Relaxed surfaces of PtSnTe (Pca21)

Miller indices refer to the conventional cell with roughly a = 6.5 Å, b = 6.5 Å, c = 6.5 Å. A slab's termination, or an adsorbate's site, needn't be the most stable one. Unless it was free, the lattice is the bulk crystal's, which may come from another functional.

A (010) slab (8 Pt, 8 Sn and 8 Te atoms), relaxed in r2SCAN+rVV10:
24
Lattice="6.4992 0 0 0 6.5128 0 0 0 25.6765" pbc="T T F"
Te 1.023 4.113 7.139
Te 4.273 5.656 7.139
Pt 3.352 3.316 8.118
Pt 0.102 6.453 8.118
Sn 2.519 0.853 8.696
Sn 5.769 2.404 8.696
Sn 2.249 4.14 10.372
Sn 5.499 5.63 10.372
Pt 6.406 3.257 11.168
Pt 3.156 6.512 11.168
Te 0.697 0.804 11.968
Te 3.947 2.452 11.968
Te 0.697 4.061 13.709
Te 3.947 5.709 13.709
Pt 6.406 0.001 14.508
Pt 3.156 3.256 14.508
Sn 2.249 0.883 15.305
Sn 5.499 2.373 15.305
Sn 2.519 4.109 16.981
Sn 5.769 5.66 16.981
Pt 3.352 0.06 17.558
Pt 0.102 3.196 17.558
Te 1.023 0.857 18.538
Te 4.273 2.4 18.538
